Relaxed surfaces of PtSe (P42/mmc)

Miller indices refer to the conventional cell with roughly a = 3.7 Å, c = 6.5 Å. A slab's termination, or an adsorbate's site, needn't be the most stable one. Unless it was free, the lattice is the bulk crystal's, which may come from another functional.

A (102) slab (24 Pt and 24 Se atoms), relaxed in r2SCAN with the first 16 atoms held:
48
Lattice="7.3381 0 0 0 9.7582 0 0 0 27.5219" pbc="T T F"
Se 0 2.541 11.947
Se 3.669 2.541 11.947
Pt 0 4.98 11.947
Pt 3.669 4.98 11.947
Se 0 7.42 11.947
Se 3.669 7.42 11.947
Pt 1.835 8.48 13.156
Pt 5.504 8.48 13.156
Pt 0 2.221 14.366
Pt 3.669 2.221 14.366
Se 0 4.661 14.366
Se 3.669 4.661 14.366
Se 0 9.54 14.366
Se 3.669 9.54 14.366
Pt 1.835 5.721 15.575
Pt 5.504 5.721 15.575
Se 4.258 7.999 7.114
Se 6.749 7.999 7.114
Se 3.682 3.029 7.177
Se 7.325 3.029 7.177
Pt 4.029 0.67 7.276
Pt 6.978 0.67 7.276
Pt 1.835 4.036 8.448
Pt 5.504 4.067 8.436
Se 3.686 5.245 9.529
Se 7.321 5.245 9.529
Pt 3.852 7.717 9.525
Pt 7.155 7.717 9.525
Se 3.698 0.373 9.582
Se 7.309 0.373 9.582
Pt 1.835 1.527 10.661
Pt 5.504 1.52 10.705
Se 0.007 6.862 16.66
Se 3.662 6.862 16.66
Se 3.701 2.023 16.819
Se 7.306 2.023 16.819
Pt 3.783 9.269 16.853
Pt 7.224 9.269 16.853
Pt 1.835 3.304 17.831
Pt 5.504 3.41 17.79
Pt 1.835 9.23 18.735
Se 0.028 4.447 19.041
Se 3.641 4.447 19.041
Pt 0.303 6.85 18.99
Pt 3.366 6.85 18.99
Pt 5.504 8.727 18.96
Se 0.086 8.873 20.388
Se 3.583 8.873 20.388

A (101) slab (10 Pt and 10 Se atoms), relaxed in r2SCAN:
20
Lattice="3.6691 0 0 0 7.4051 0 0 0 28.5616" pbc="T T F"
Se 0 4.053 7.223
Pt 0 1.838 8.036
Pt 1.835 5.383 8.139
Se 0 6.88 8.729
Se 0 2.377 10.317
Pt 1.835 3.832 10.977
Pt 0 0.079 11.096
Se 0 5.19 11.876
Se 0 0.56 13.497
Pt 1.835 1.951 14.281
Pt 0 5.654 14.281
Se 0 3.342 15.065
Se 0 6.117 16.686
Pt 0 3.823 17.466
Pt 1.835 0.071 17.584
Se 0 1.525 18.245
Se 0 4.428 19.832
Pt 1.835 5.925 20.422
Pt 0 2.065 20.525
Se 0 7.254 21.339

A (110) slab (12 Pt and 12 Se atoms), relaxed in r2SCAN:
24
Lattice="5.1888 0 0 0 6.4322 0 0 0 29.7865" pbc="T T F"
Se 2.584 1.647 8.292
Se 2.584 4.785 8.292
Pt 4.312 3.216 8.397
Pt 3.738 0 9.656
Pt 1.361 3.216 9.744
Se 5.136 1.588 11
Se 5.136 4.844 11
Pt 1.241 0 12.301
Pt 3.843 3.216 12.287
Se 2.553 1.609 13.596
Se 2.553 4.823 13.596
Pt 3.862 0 14.882
Pt 1.267 3.216 14.905
Se 5.147 1.607 16.191
Se 5.147 4.825 16.191
Pt 1.249 0 17.499
Pt 3.836 3.216 17.486
Se 2.541 1.628 18.786
Se 2.541 4.804 18.786
Pt 3.956 0 20.043
Pt 1.144 3.216 20.131
Pt 1.717 0 21.389
Se 5.178 1.569 21.494
Se 5.178 4.863 21.494

A (103) slab (28 Pt and 28 Se atoms), relaxed in r2SCAN with the first 24 atoms held:
56
Lattice="7.3381 0 0 0 12.7488 0 0 0 27.6411" pbc="T T F"
Se 0 2.434 11.275
Se 3.669 2.434 11.275
Se 0 7.224 12.201
Se 3.669 7.224 12.201
Pt 1.835 3.245 12.664
Pt 5.504 3.245 12.664
Pt 0 9.62 12.664
Pt 3.669 9.62 12.664
Se 0 12.015 13.126
Se 3.669 12.015 13.126
Se 0 4.057 14.052
Se 3.669 4.057 14.052
Pt 1.835 0.077 14.515
Pt 5.504 0.077 14.515
Pt 0 6.452 14.515
Pt 3.669 6.452 14.515
Se 0 8.847 14.978
Se 3.669 8.847 14.978
Se 0 0.889 15.903
Se 3.669 0.889 15.903
Pt 0 3.284 16.366
Pt 3.669 3.284 16.366
Pt 1.835 9.658 16.366
Pt 5.504 9.658 16.366
Se 3.711 1.874 7.362
Se 7.297 1.874 7.362
Pt 5.504 1.003 8.659
Pt 1.835 1.088 8.717
Pt 0.505 3.462 9.129
Pt 3.164 3.462 9.129
Se 3.691 5.772 9.316
Se 7.317 5.772 9.316
Se 0.015 10.707 9.421
Se 3.654 10.707 9.421
Pt 0.012 0.179 10.362
Pt 3.658 0.179 10.362
Pt 1.835 6.442 10.788
Pt 5.504 6.395 10.813
Pt 5.504 10.171 10.849
Pt 1.835 10.077 10.86
Se 0.009 5.72 16.837
Se 3.66 5.72 16.837
Se 3.7 10.563 17.68
Se 7.307 10.563 17.68
Pt 5.504 6.66 18.125
Pt 1.835 6.755 18.104
Pt 3.699 0.173 18.21
Pt 7.308 0.173 18.21
Se 0.542 2.525 18.631
Se 3.128 2.525 18.631
Se 3.693 7.495 19.536
Se 7.314 7.495 19.536
Pt 4.042 9.83 19.878
Pt 6.965 9.83 19.878
Se 4.248 12.184 20.524
Se 6.759 12.184 20.524
